Relaxed structures from a DFT study of iPrOH adsorbed on hydroxylated rutile SnO2(110), with 4.7 terminal OH and 4.7 bridging OH per nm²

They can include metastable forms and reference structures, such as a clean host or a free molecule. Learned potentials proposed many of the starting structures, and made any amorphous part.

A slab (C3H32O109Sn48), relaxed in r2SCAN+rVV10 with the first 90 atoms held:
192
Lattice="11.7086 0 0 4.0184 10.9974 0 0 0 36" pbc="T T F"
H 0.828 0.143 5.003
H 3.453 1.976 5.006
H 6.062 3.806 5
H 8.692 5.643 5.003
H 11.317 7.475 5.007
H 13.927 9.304 5.001
O 2.922 1.295 5.444
O 5.537 3.125 5.444
O 8.164 4.962 5.444
O 10.786 6.794 5.445
O 13.402 8.622 5.445
O 4.319 10.459 5.444
H 6.565 1.755 5.693
H 9.187 3.588 5.692
H 11.807 5.422 5.694
H 2.718 7.256 5.695
H 5.341 9.089 5.694
H 7.963 10.921 5.693
O 7.095 1.01 6.107
O 9.716 2.843 6.107
O 12.337 4.676 6.109
O 3.249 6.51 6.108
O 5.871 8.343 6.108
O 8.492 10.176 6.108
O 9.669 0.12 7.24
O 12.29 1.953 7.241
O 3.202 3.786 7.242
O 5.824 5.619 7.24
O 8.445 7.452 7.241
O 11.066 9.284 7.242
Sn 2.659 1.777 7.392
Sn 5.279 3.61 7.392
Sn 7.901 5.443 7.391
Sn 10.522 7.275 7.392
Sn 13.143 9.109 7.392
Sn 4.056 10.942 7.392
Sn 8.5 1.793 7.465
Sn 11.122 3.626 7.466
Sn 2.034 5.459 7.466
Sn 4.655 7.292 7.465
Sn 7.277 9.125 7.465
Sn 9.898 10.958 7.466
O 4.719 1.633 7.638
O 7.339 3.466 7.635
O 9.961 5.299 7.638
O 12.582 7.132 7.638
O 3.494 8.965 7.635
O 6.116 10.798 7.637
O 7.262 0.776 8.745
O 9.883 2.609 8.745
O 12.504 4.442 8.746
O 3.417 6.274 8.745
O 6.038 8.107 8.745
O 8.659 9.94 8.746
O 11.658 0.071 9.449
O 2.571 1.904 9.449
O 5.192 3.738 9.449
O 7.813 5.571 9.449
O 10.434 7.403 9.45
O 13.056 9.236 9.45
Sn 1.314 0.911 10.747
O 5.114 1.058 10.712
Sn 3.936 2.744 10.747
O 7.735 2.891 10.712
Sn 6.556 4.577 10.747
O 10.356 4.724 10.713
Sn 9.178 6.41 10.747
O 12.977 6.557 10.713
Sn 11.799 8.243 10.747
O 3.89 8.39 10.713
Sn 14.42 10.076 10.748
O 6.511 10.223 10.714
Sn 7.173 0.904 10.802
Sn 9.794 2.737 10.802
Sn 12.415 4.57 10.802
Sn 3.328 6.403 10.802
Sn 5.949 8.236 10.802
Sn 8.57 10.069 10.803
O 9.226 0.759 10.857
O 11.847 2.592 10.857
O 2.76 4.425 10.857
O 5.381 6.258 10.858
O 8.002 8.091 10.858
O 10.623 9.924 10.857
O 2.657 1.782 12.054
O 5.278 3.615 12.054
O 7.899 5.448 12.054
O 10.52 7.28 12.055
O 13.141 9.114 12.055
O 4.054 10.947 12.054
O 7.123 0.977 12.847
O 9.742 2.809 12.847
O 12.366 4.643 12.846
O 3.279 6.476 12.849
O 8.518 10.137 12.849
O 5.901 8.307 12.851
O 9.642 0.165 14.042
O 12.261 1.997 14.043
O 3.176 3.833 14.043
O 5.797 5.662 14.042
O 8.416 7.496 14.048
O 11.043 9.329 14.046
Sn 11.695 0.018 14.102
Sn 2.607 1.853 14.098
Sn 5.229 3.685 14.099
Sn 11.086 3.678 14.149
Sn 7.849 5.518 14.099
Sn 10.47 7.352 14.098
Sn 13.094 9.184 14.103
Sn 5.845 0.012 14.151
O 4.667 1.699 14.19
Sn 8.466 1.845 14.155
O 7.288 3.531 14.19
O 9.908 5.364 14.191
Sn 13.71 5.514 14.154
O 12.531 7.198 14.19
Sn 4.624 7.345 14.157
O 3.443 9.029 14.195
Sn 7.239 9.177 14.167
O 6.063 10.863 14.185
O 12.451 4.516 15.444
O 8.618 10.011 15.448
O 7.213 0.848 15.451
O 9.832 2.685 15.453
O 3.367 6.355 15.457
O 5.977 8.177 15.466
O 2.515 1.985 16.149
O 11.601 0.14 16.158
O 5.14 3.82 16.155
O 7.758 5.642 16.155
O 10.385 7.475 16.152
O 13.016 9.31 16.163
O 12.921 6.619 17.249
O 6.464 10.292 17.202
O 5.068 1.123 17.255
O 7.684 2.952 17.264
O 10.309 4.787 17.273
O 3.837 8.441 17.333
Sn 1.285 0.957 17.431
Sn 3.902 2.789 17.428
Sn 6.523 4.626 17.434
Sn 9.145 6.46 17.43
Sn 11.764 8.294 17.428
Sn 7.123 0.975 17.508
Sn 9.745 2.808 17.511
Sn 12.366 4.638 17.494
Sn 3.274 6.466 17.514
Sn 5.904 8.319 17.536
Sn 8.516 10.144 17.503
Sn 14.392 10.127 17.454
O 2.732 4.46 17.64
O 7.984 8.13 17.645
O 9.2 0.8 17.669
O 11.822 2.634 17.66
O 5.351 6.303 17.703
O 10.595 9.967 17.662
O 2.692 1.74 18.786
O 5.307 3.571 18.79
O 7.938 5.403 18.788
O 10.549 7.246 18.791
O 13.155 9.08 18.803
O 4.099 10.907 18.795
H 3.229 0.987 19.19
H 5.836 2.822 19.203
H 8.47 4.654 19.2
H 11.076 6.507 19.208
H 13.66 8.335 19.231
H 4.658 10.169 19.209
O 5.761 8.94 19.441
O 8.214 10.617 19.443
O 6.86 1.464 19.457
O 9.477 3.291 19.459
O 12.148 5.137 19.451
O 2.872 6.813 19.481
H 13.895 6.177 19.755
H 7.574 9.977 19.803
H 6.347 0.778 19.909
H 8.945 2.609 19.893
H 11.671 4.447 19.932
H 5.49 8.265 20.123
H 5.898 5.623 20.3
H 4.102 6.963 20.711
O 4.909 7.18 21.225
C 5.706 5.986 21.315
H 7.525 7.138 21.362
H 4.015 4.67 21.589
H 7.679 5.507 22.027
C 7.02 6.374 21.956
H 5.551 3.998 22.14
C 4.958 4.914 22.084
H 6.849 6.767 22.96
H 4.742 5.254 23.099

A slab (C3H32O109Sn48), relaxed in r2SCAN+rVV10 with the first 90 atoms held:
192
Lattice="11.7086 0 0 4.0184 10.9974 0 0 0 36" pbc="T T F"
H 0.828 0.143 5.003
H 3.453 1.976 5.006
H 6.062 3.806 5
H 8.692 5.643 5.003
H 11.317 7.475 5.007
H 13.927 9.304 5.001
O 2.922 1.295 5.444
O 5.537 3.125 5.444
O 8.164 4.962 5.444
O 10.786 6.794 5.445
O 13.402 8.622 5.445
O 4.319 10.459 5.444
H 6.565 1.755 5.693
H 9.187 3.588 5.692
H 11.807 5.422 5.694
H 2.718 7.256 5.695
H 5.341 9.089 5.694
H 7.963 10.921 5.693
O 7.095 1.01 6.107
O 9.716 2.843 6.107
O 12.337 4.676 6.109
O 3.249 6.51 6.108
O 5.871 8.343 6.108
O 8.492 10.176 6.108
O 9.669 0.12 7.24
O 12.29 1.953 7.241
O 3.202 3.786 7.242
O 5.824 5.619 7.24
O 8.445 7.452 7.241
O 11.066 9.284 7.242
Sn 2.659 1.777 7.392
Sn 5.279 3.61 7.392
Sn 7.901 5.443 7.391
Sn 10.522 7.275 7.392
Sn 13.143 9.109 7.392
Sn 4.056 10.942 7.392
Sn 8.5 1.793 7.465
Sn 11.122 3.626 7.466
Sn 2.034 5.459 7.466
Sn 4.655 7.292 7.465
Sn 7.277 9.125 7.465
Sn 9.898 10.958 7.466
O 4.719 1.633 7.638
O 7.339 3.466 7.635
O 9.961 5.299 7.638
O 12.582 7.132 7.638
O 3.494 8.965 7.635
O 6.116 10.798 7.637
O 7.262 0.776 8.745
O 9.883 2.609 8.745
O 12.504 4.442 8.746
O 3.417 6.274 8.745
O 6.038 8.107 8.745
O 8.659 9.94 8.746
O 11.658 0.071 9.449
O 2.571 1.904 9.449
O 5.192 3.738 9.449
O 7.813 5.571 9.449
O 10.434 7.403 9.45
O 13.056 9.236 9.45
Sn 1.314 0.911 10.747
O 5.114 1.058 10.712
Sn 3.936 2.744 10.747
O 7.735 2.891 10.712
Sn 6.556 4.577 10.747
O 10.356 4.724 10.713
Sn 9.178 6.41 10.747
O 12.977 6.557 10.713
Sn 11.799 8.243 10.747
O 3.89 8.39 10.713
Sn 14.42 10.076 10.748
O 6.511 10.223 10.714
Sn 7.173 0.904 10.802
Sn 9.794 2.737 10.802
Sn 12.415 4.57 10.802
Sn 3.328 6.403 10.802
Sn 5.949 8.236 10.802
Sn 8.57 10.069 10.803
O 9.226 0.759 10.857
O 11.847 2.592 10.857
O 2.76 4.425 10.857
O 5.381 6.258 10.858
O 8.002 8.091 10.858
O 10.623 9.924 10.857
O 2.657 1.782 12.054
O 5.278 3.615 12.054
O 7.899 5.448 12.054
O 10.52 7.28 12.055
O 13.141 9.114 12.055
O 4.054 10.947 12.054
O 7.124 0.973 12.846
O 9.748 2.807 12.846
O 12.373 4.637 12.85
O 5.901 8.3 12.849
O 8.521 10.137 12.847
O 3.282 6.47 12.851
O 9.643 0.163 14.049
O 11.04 9.328 14.049
Sn 11.695 0.016 14.102
Sn 2.608 1.849 14.098
O 12.262 1.997 14.056
Sn 5.23 3.682 14.098
O 3.176 3.829 14.053
Sn 7.853 5.516 14.097
O 5.798 5.662 14.053
Sn 10.474 7.35 14.101
O 8.419 7.496 14.057
Sn 13.095 9.18 14.102
Sn 5.845 0.011 14.154
O 4.667 1.697 14.185
Sn 8.468 1.844 14.151
O 7.289 3.529 14.184
Sn 11.091 3.682 14.154
O 9.912 5.365 14.179
Sn 13.712 5.512 14.16
O 12.532 7.194 14.187
Sn 4.621 7.34 14.16
O 3.445 9.027 14.188
Sn 7.239 9.176 14.153
O 6.062 10.862 14.181
O 7.211 0.851 15.449
O 9.83 2.693 15.444
O 8.598 10.021 15.446
O 12.448 4.536 15.461
O 3.355 6.363 15.468
O 5.968 8.201 15.457
O 7.783 5.628 16.149
O 11.616 0.114 16.163
O 2.524 1.957 16.152
O 5.145 3.801 16.152
O 10.412 7.458 16.161
O 13.025 9.282 16.153
O 5.07 1.117 17.268
O 7.684 2.947 17.272
O 10.311 4.786 17.262
O 6.456 10.278 17.276
Sn 1.28 0.954 17.437
Sn 3.908 2.777 17.425
Sn 6.534 4.618 17.424
Sn 9.151 6.458 17.43
O 12.959 6.624 17.373
Sn 11.774 8.294 17.448
O 3.826 8.43 17.383
Sn 14.379 10.123 17.449
Sn 7.134 0.961 17.508
Sn 9.746 2.814 17.498
Sn 12.37 4.636 17.522
Sn 3.302 6.448 17.536
Sn 5.907 8.301 17.518
Sn 8.517 10.139 17.503
O 9.211 0.822 17.625
O 11.822 2.625 17.644
O 2.73 4.436 17.641
O 5.388 6.295 17.598
O 7.986 8.128 17.64
O 10.577 9.958 17.628
O 13.061 9.233 18.748
O 2.691 1.735 18.794
O 5.306 3.578 18.79
O 7.933 5.409 18.791
O 10.553 7.232 18.806
O 4.081 10.914 18.808
H 3.22 0.987 19.204
H 5.835 2.835 19.203
H 8.463 4.665 19.204
H 11.075 6.472 19.202
H 4.601 10.179 19.235
O 6.872 1.431 19.459
O 9.501 3.292 19.454
O 12.054 5.043 19.478
O 5.715 8.771 19.477
O 8.261 10.602 19.459
O 3.319 6.516 19.561
H 13.341 8.886 19.706
H 11.454 4.371 19.837
H 6.322 0.756 19.884
H 8.983 2.606 19.898
H 3.029 5.652 19.88
H 5.269 8.055 19.949
H 7.699 9.929 19.872
H 14.316 7.596 20.516
O 13.802 8.354 20.922
H 11.285 9.22 20.93
H 12.287 6.968 21.174
C 12.723 7.812 21.724
C 11.692 8.907 21.894
H 12.144 9.774 22.382
H 10.865 8.553 22.51
H 14.054 6.558 22.871
C 13.289 7.318 23.039
H 13.739 8.146 23.589
H 12.501 6.877 23.652

A slab (C3H32O109Sn48), relaxed in r2SCAN+rVV10 with the first 90 atoms held:
192
Lattice="11.7086 0 0 4.0184 10.9974 0 0 0 36" pbc="T T F"
H 0.828 0.143 5.003
H 3.453 1.976 5.006
H 6.062 3.806 5
H 8.692 5.643 5.003
H 11.317 7.475 5.007
H 13.927 9.304 5.001
O 2.922 1.295 5.444
O 5.537 3.125 5.444
O 8.164 4.962 5.444
O 10.786 6.794 5.445
O 13.402 8.622 5.445
O 4.319 10.459 5.444
H 6.565 1.755 5.693
H 9.187 3.588 5.692
H 11.807 5.422 5.694
H 2.718 7.256 5.695
H 5.341 9.089 5.694
H 7.963 10.921 5.693
O 7.095 1.01 6.107
O 9.716 2.843 6.107
O 12.337 4.676 6.109
O 3.249 6.51 6.108
O 5.871 8.343 6.108
O 8.492 10.176 6.108
O 9.669 0.12 7.24
O 12.29 1.953 7.241
O 3.202 3.786 7.242
O 5.824 5.619 7.24
O 8.445 7.452 7.241
O 11.066 9.284 7.242
Sn 2.659 1.777 7.392
Sn 5.279 3.61 7.392
Sn 7.901 5.443 7.391
Sn 10.522 7.275 7.392
Sn 13.143 9.109 7.392
Sn 4.056 10.942 7.392
Sn 8.5 1.793 7.465
Sn 11.122 3.626 7.466
Sn 2.034 5.459 7.466
Sn 4.655 7.292 7.465
Sn 7.277 9.125 7.465
Sn 9.898 10.958 7.466
O 4.719 1.633 7.638
O 7.339 3.466 7.635
O 9.961 5.299 7.638
O 12.582 7.132 7.638
O 3.494 8.965 7.635
O 6.116 10.798 7.637
O 7.262 0.776 8.745
O 9.883 2.609 8.745
O 12.504 4.442 8.746
O 3.417 6.274 8.745
O 6.038 8.107 8.745
O 8.659 9.94 8.746
O 11.658 0.071 9.449
O 2.571 1.904 9.449
O 5.192 3.738 9.449
O 7.813 5.571 9.449
O 10.434 7.403 9.45
O 13.056 9.236 9.45
Sn 1.314 0.911 10.747
O 5.114 1.058 10.712
Sn 3.936 2.744 10.747
O 7.735 2.891 10.712
Sn 6.556 4.577 10.747
O 10.356 4.724 10.713
Sn 9.178 6.41 10.747
O 12.977 6.557 10.713
Sn 11.799 8.243 10.747
O 3.89 8.39 10.713
Sn 14.42 10.076 10.748
O 6.511 10.223 10.714
Sn 7.173 0.904 10.802
Sn 9.794 2.737 10.802
Sn 12.415 4.57 10.802
Sn 3.328 6.403 10.802
Sn 5.949 8.236 10.802
Sn 8.57 10.069 10.803
O 9.226 0.759 10.857
O 11.847 2.592 10.857
O 2.76 4.425 10.857
O 5.381 6.258 10.858
O 8.002 8.091 10.858
O 10.623 9.924 10.857
O 2.657 1.782 12.054
O 5.278 3.615 12.054
O 7.899 5.448 12.054
O 10.52 7.28 12.055
O 13.141 9.114 12.055
O 4.054 10.947 12.054
O 9.746 2.801 12.85
O 12.366 4.637 12.846
O 3.28 6.471 12.846
O 5.902 8.305 12.845
O 8.528 10.137 12.848
O 7.127 0.971 12.851
Sn 11.698 0.017 14.099
O 9.644 0.164 14.052
Sn 2.611 1.852 14.102
O 12.264 1.997 14.058
Sn 5.231 3.681 14.102
O 3.178 3.829 14.05
Sn 7.851 5.515 14.1
O 5.798 5.661 14.052
Sn 10.472 7.347 14.098
O 8.417 7.495 14.055
Sn 7.245 9.18 14.149
Sn 13.095 9.182 14.099
O 11.04 9.328 14.054
Sn 5.85 0.013 14.16
O 4.669 1.696 14.186
Sn 8.466 1.842 14.16
O 7.29 3.529 14.189
Sn 11.084 3.677 14.156
O 9.907 5.362 14.179
Sn 13.708 5.509 14.152
O 12.531 7.196 14.184
Sn 4.623 7.343 14.153
O 3.444 9.028 14.183
O 6.066 10.864 14.181
O 12.445 4.521 15.446
O 3.365 6.349 15.447
O 5.984 8.196 15.444
O 7.203 0.868 15.468
O 9.812 2.699 15.462
O 8.598 10.035 15.452
O 10.392 7.45 16.15
O 11.625 0.129 16.153
O 2.548 1.959 16.163
O 5.162 3.78 16.158
O 7.775 5.611 16.161
O 13.014 9.303 16.152
O 10.303 4.778 17.27
O 12.936 6.614 17.265
O 3.84 8.447 17.273
O 6.47 10.287 17.277
Sn 1.288 0.959 17.431
O 5.09 1.124 17.357
O 7.672 2.929 17.401
Sn 6.519 4.627 17.445
Sn 9.147 6.452 17.435
Sn 11.774 8.276 17.422
Sn 14.397 10.117 17.432
Sn 7.146 0.941 17.537
Sn 3.912 2.794 17.454
Sn 9.752 2.804 17.524
Sn 12.364 4.64 17.502
Sn 3.29 6.46 17.505
Sn 5.902 8.313 17.5
Sn 8.527 10.132 17.508
O 9.229 0.799 17.628
O 11.833 2.628 17.639
O 2.718 4.458 17.628
O 5.367 6.321 17.618
O 7.978 8.123 17.641
O 10.591 9.929 17.599
O 2.687 1.738 18.809
O 5.2 3.747 18.758
O 7.922 5.426 18.805
O 10.556 7.234 18.791
O 13.172 9.069 18.788
O 4.092 10.907 18.794
H 3.212 0.997 19.221
H 11.087 6.486 19.201
H 13.7 8.327 19.201
H 4.623 10.163 19.206
H 8.431 4.698 19.252
O 9.594 3.298 19.481
O 12.102 5.104 19.456
O 3.031 6.925 19.458
O 5.653 8.783 19.457
O 8.284 10.544 19.475
O 7.067 0.955 19.555
H 5.597 3.466 19.675
H 6.428 0.275 19.816
H 11.525 4.436 19.858
H 2.48 6.249 19.88
H 5.121 8.1 19.891
H 7.726 9.86 19.874
H 9.178 2.596 19.996
H 6.711 2.22 20.435
O 6.424 3.104 20.823
H 3.775 2.877 21.22
H 4.501 1.27 21.404
C 4.397 2.255 21.867
C 5.761 2.887 22.085
H 5.639 3.888 22.51
H 6.805 1.061 22.554
H 3.876 2.131 22.818
C 6.656 2.055 22.982
H 7.631 2.531 23.1
H 6.207 1.935 23.969

A slab (C3H32O109Sn48), relaxed in r2SCAN+rVV10 with the first 90 atoms held:
192
Lattice="11.7086 0 0 4.0184 10.9974 0 0 0 36" pbc="T T F"
H 0.828 0.143 5.003
H 3.453 1.976 5.006
H 6.062 3.806 5
H 8.692 5.643 5.003
H 11.317 7.475 5.007
H 13.927 9.304 5.001
O 2.922 1.295 5.444
O 5.537 3.125 5.444
O 8.164 4.962 5.444
O 10.786 6.794 5.445
O 13.402 8.622 5.445
O 4.319 10.459 5.444
H 6.565 1.755 5.693
H 9.187 3.588 5.692
H 11.807 5.422 5.694
H 2.718 7.256 5.695
H 5.341 9.089 5.694
H 7.963 10.921 5.693
O 7.095 1.01 6.107
O 9.716 2.843 6.107
O 12.337 4.676 6.109
O 3.249 6.51 6.108
O 5.871 8.343 6.108
O 8.492 10.176 6.108
O 9.669 0.12 7.24
O 12.29 1.953 7.241
O 3.202 3.786 7.242
O 5.824 5.619 7.24
O 8.445 7.452 7.241
O 11.066 9.284 7.242
Sn 2.659 1.777 7.392
Sn 5.279 3.61 7.392
Sn 7.901 5.443 7.391
Sn 10.522 7.275 7.392
Sn 13.143 9.109 7.392
Sn 4.056 10.942 7.392
Sn 8.5 1.793 7.465
Sn 11.122 3.626 7.466
Sn 2.034 5.459 7.466
Sn 4.655 7.292 7.465
Sn 7.277 9.125 7.465
Sn 9.898 10.958 7.466
O 4.719 1.633 7.638
O 7.339 3.466 7.635
O 9.961 5.299 7.638
O 12.582 7.132 7.638
O 3.494 8.965 7.635
O 6.116 10.798 7.637
O 7.262 0.776 8.745
O 9.883 2.609 8.745
O 12.504 4.442 8.746
O 3.417 6.274 8.745
O 6.038 8.107 8.745
O 8.659 9.94 8.746
O 11.658 0.071 9.449
O 2.571 1.904 9.449
O 5.192 3.738 9.449
O 7.813 5.571 9.449
O 10.434 7.403 9.45
O 13.056 9.236 9.45
Sn 1.314 0.911 10.747
O 5.114 1.058 10.712
Sn 3.936 2.744 10.747
O 7.735 2.891 10.712
Sn 6.556 4.577 10.747
O 10.356 4.724 10.713
Sn 9.178 6.41 10.747
O 12.977 6.557 10.713
Sn 11.799 8.243 10.747
O 3.89 8.39 10.713
Sn 14.42 10.076 10.748
O 6.511 10.223 10.714
Sn 7.173 0.904 10.802
Sn 9.794 2.737 10.802
Sn 12.415 4.57 10.802
Sn 3.328 6.403 10.802
Sn 5.949 8.236 10.802
Sn 8.57 10.069 10.803
O 9.226 0.759 10.857
O 11.847 2.592 10.857
O 2.76 4.425 10.857
O 5.381 6.258 10.858
O 8.002 8.091 10.858
O 10.623 9.924 10.857
O 2.657 1.782 12.054
O 5.278 3.615 12.054
O 7.899 5.448 12.054
O 10.52 7.28 12.055
O 13.141 9.114 12.055
O 4.054 10.947 12.054
O 9.746 2.8 12.849
O 12.366 4.638 12.846
O 3.279 6.472 12.846
O 5.903 8.306 12.846
O 7.127 0.97 12.851
O 8.528 10.136 12.85
O 3.177 3.829 14.049
O 5.798 5.661 14.049
Sn 11.699 0.016 14.097
O 9.644 0.163 14.053
Sn 2.611 1.851 14.1
O 12.264 1.997 14.056
Sn 5.232 3.681 14.101
Sn 7.85 5.514 14.102
Sn 10.472 7.347 14.099
O 8.418 7.495 14.057
Sn 13.094 9.181 14.099
O 11.04 9.327 14.054
Sn 5.849 0.013 14.16
O 4.669 1.695 14.186
Sn 8.466 1.841 14.16
O 7.29 3.528 14.187
Sn 11.084 3.677 14.153
O 9.907 5.363 14.181
Sn 13.709 5.509 14.153
O 12.531 7.195 14.185
Sn 4.623 7.343 14.15
O 3.444 9.028 14.184
Sn 7.246 9.18 14.155
O 6.068 10.864 14.179
O 12.443 4.521 15.446
O 3.366 6.349 15.448
O 5.985 8.191 15.443
O 7.2 0.864 15.468
O 9.814 2.702 15.457
O 8.603 10.035 15.462
O 11.629 0.128 16.149
O 2.549 1.959 16.16
O 5.162 3.782 16.153
O 7.771 5.612 16.163
O 10.388 7.456 16.153
O 13.009 9.298 16.152
O 10.302 4.778 17.276
O 12.934 6.614 17.268
O 3.839 8.445 17.272
O 6.466 10.284 17.261
Sn 1.288 0.958 17.43
O 5.096 1.124 17.376
Sn 3.91 2.795 17.448
O 7.671 2.93 17.382
Sn 6.516 4.624 17.449
Sn 9.144 6.452 17.437
Sn 11.771 8.275 17.425
Sn 14.398 10.115 17.424
Sn 7.148 0.949 17.537
Sn 9.752 2.801 17.517
Sn 12.363 4.64 17.503
Sn 3.289 6.459 17.507
Sn 5.901 8.312 17.497
Sn 8.525 10.134 17.523
O 9.234 0.796 17.595
O 11.832 2.628 17.64
O 2.713 4.459 17.628
O 5.367 6.32 17.625
O 7.977 8.123 17.644
O 10.595 9.935 17.643
O 5.197 3.733 18.748
O 2.689 1.732 18.805
O 7.927 5.413 18.808
O 10.555 7.232 18.794
O 13.17 9.076 18.791
O 4.088 10.907 18.79
H 3.211 0.972 19.201
H 8.448 4.678 19.234
H 11.084 6.485 19.204
H 13.699 8.333 19.203
H 4.618 10.164 19.204
O 9.559 3.269 19.477
O 12.107 5.103 19.459
O 3.027 6.929 19.459
O 5.656 8.79 19.454
O 8.204 10.539 19.478
O 7.173 1.022 19.562
H 5.471 3.383 19.706
H 7.602 9.867 19.834
H 6.912 0.15 19.884
H 9.108 2.554 19.945
H 11.547 4.429 19.873
H 2.478 6.254 19.884
H 5.139 8.104 19.899
H 6.44 2.089 20.519
O 5.919 2.841 20.924
H 3.396 3.694 20.907
H 4.409 1.446 21.152
C 4.833 2.29 21.71
C 3.794 3.378 21.874
H 4.234 4.245 22.371
H 2.961 3.016 22.477
H 6.156 1.036 22.868
C 5.386 1.792 23.03
H 4.592 1.345 23.631
H 5.826 2.619 23.59

A slab (C3H32O109Sn48), relaxed in r2SCAN+rVV10 with the first 90 atoms held:
192
Lattice="11.7086 0 0 4.0184 10.9974 0 0 0 36" pbc="T T F"
H 0.828 0.143 5.003
H 3.453 1.976 5.006
H 6.062 3.806 5
H 8.692 5.643 5.003
H 11.317 7.475 5.007
H 13.927 9.304 5.001
O 2.922 1.295 5.444
O 5.537 3.125 5.444
O 8.164 4.962 5.444
O 10.786 6.794 5.445
O 13.402 8.622 5.445
O 4.319 10.459 5.444
H 6.565 1.755 5.693
H 9.187 3.588 5.692
H 11.807 5.422 5.694
H 2.718 7.256 5.695
H 5.341 9.089 5.694
H 7.963 10.921 5.693
O 7.095 1.01 6.107
O 9.716 2.843 6.107
O 12.337 4.676 6.109
O 3.249 6.51 6.108
O 5.871 8.343 6.108
O 8.492 10.176 6.108
O 9.669 0.12 7.24
O 12.29 1.953 7.241
O 3.202 3.786 7.242
O 5.824 5.619 7.24
O 8.445 7.452 7.241
O 11.066 9.284 7.242
Sn 2.659 1.777 7.392
Sn 5.279 3.61 7.392
Sn 7.901 5.443 7.391
Sn 10.522 7.275 7.392
Sn 13.143 9.109 7.392
Sn 4.056 10.942 7.392
Sn 8.5 1.793 7.465
Sn 11.122 3.626 7.466
Sn 2.034 5.459 7.466
Sn 4.655 7.292 7.465
Sn 7.277 9.125 7.465
Sn 9.898 10.958 7.466
O 4.719 1.633 7.638
O 7.339 3.466 7.635
O 9.961 5.299 7.638
O 12.582 7.132 7.638
O 3.494 8.965 7.635
O 6.116 10.798 7.637
O 7.262 0.776 8.745
O 9.883 2.609 8.745
O 12.504 4.442 8.746
O 3.417 6.274 8.745
O 6.038 8.107 8.745
O 8.659 9.94 8.746
O 11.658 0.071 9.449
O 2.571 1.904 9.449
O 5.192 3.738 9.449
O 7.813 5.571 9.449
O 10.434 7.403 9.45
O 13.056 9.236 9.45
Sn 1.314 0.911 10.747
O 5.114 1.058 10.712
Sn 3.936 2.744 10.747
O 7.735 2.891 10.712
Sn 6.556 4.577 10.747
O 10.356 4.724 10.713
Sn 9.178 6.41 10.747
O 12.977 6.557 10.713
Sn 11.799 8.243 10.747
O 3.89 8.39 10.713
Sn 14.42 10.076 10.748
O 6.511 10.223 10.714
Sn 7.173 0.904 10.802
Sn 9.794 2.737 10.802
Sn 12.415 4.57 10.802
Sn 3.328 6.403 10.802
Sn 5.949 8.236 10.802
Sn 8.57 10.069 10.803
O 9.226 0.759 10.857
O 11.847 2.592 10.857
O 2.76 4.425 10.857
O 5.381 6.258 10.858
O 8.002 8.091 10.858
O 10.623 9.924 10.857
O 2.657 1.782 12.054
O 5.278 3.615 12.054
O 7.899 5.448 12.054
O 10.52 7.28 12.055
O 13.141 9.114 12.055
O 4.054 10.947 12.054
O 7.124 0.977 12.846
O 9.746 2.81 12.849
O 3.276 6.471 12.849
O 5.899 8.308 12.847
O 8.518 10.14 12.848
O 12.367 4.641 12.851
O 9.643 0.166 14.043
O 12.263 1.996 14.043
O 3.174 3.829 14.048
O 5.801 5.663 14.046
O 8.418 7.496 14.042
O 11.037 9.328 14.044
Sn 5.844 0.012 14.15
Sn 11.695 0.019 14.099
Sn 2.607 1.852 14.099
Sn 5.228 3.686 14.098
Sn 7.852 5.518 14.102
Sn 10.471 7.349 14.102
Sn 13.091 9.184 14.099
O 4.666 1.698 14.19
Sn 8.468 1.847 14.154
O 7.289 3.532 14.189
Sn 11.09 3.678 14.157
O 9.91 5.363 14.195
Sn 13.705 5.51 14.166
O 12.529 7.197 14.185
Sn 4.621 7.343 14.15
O 3.443 9.03 14.19
Sn 7.242 9.176 14.156
O 6.064 10.862 14.19
O 7.209 0.849 15.444
O 3.376 6.344 15.448
O 9.833 2.688 15.457
O 12.444 4.511 15.466
O 5.989 8.178 15.451
O 8.608 10.016 15.453
O 13 9.316 16.15
O 11.606 0.153 16.155
O 2.517 1.975 16.155
O 5.144 3.808 16.152
O 7.774 5.643 16.163
O 10.378 7.471 16.159
O 7.68 2.951 17.25
O 12.931 6.625 17.202
O 5.067 1.12 17.273
O 10.303 4.774 17.333
O 3.845 8.453 17.255
O 6.461 10.283 17.265
Sn 1.281 0.959 17.435
Sn 3.903 2.793 17.43
Sn 6.522 4.628 17.428
Sn 11.77 8.287 17.432
Sn 14.387 10.119 17.429
Sn 7.124 0.971 17.495
Sn 9.741 2.799 17.514
Sn 12.371 4.652 17.536
Sn 3.274 6.477 17.503
Sn 9.15 6.46 17.454
Sn 5.9 8.306 17.508
Sn 8.521 10.138 17.511
O 9.199 0.793 17.64
O 2.742 4.463 17.644
O 11.818 2.636 17.703
O 5.354 6.3 17.662
O 7.977 8.131 17.669
O 10.598 9.965 17.661
O 2.696 1.736 18.788
O 5.307 3.579 18.791
O 7.914 5.413 18.803
O 10.565 7.24 18.795
O 13.178 9.07 18.787
O 4.083 10.901 18.791
H 3.228 0.988 19.2
H 5.834 2.84 19.208
H 8.418 4.668 19.231
H 11.124 6.502 19.21
H 13.714 8.317 19.191
H 4.613 10.152 19.203
O 12.228 5.272 19.441
O 2.973 6.95 19.443
O 6.906 1.47 19.451
O 9.339 3.145 19.482
O 5.636 8.794 19.457
O 8.253 10.621 19.459
H 8.653 2.51 19.756
H 2.335 6.31 19.804
H 6.429 0.78 19.932
H 5.124 8.109 19.909
H 7.72 9.94 19.893
H 11.958 4.596 20.122
H 12.359 1.942 20.305
H 10.571 3.292 20.71
O 11.379 3.509 21.225
C 12.173 2.314 21.319
H 2.286 3.462 21.349
H 10.48 1.005 21.613
H 2.44 1.836 22.025
C 1.782 2.703 21.95
C 11.427 1.249 22.1
H 0.309 0.332 22.16
H 1.617 3.104 22.953
H 11.218 1.598 23.114
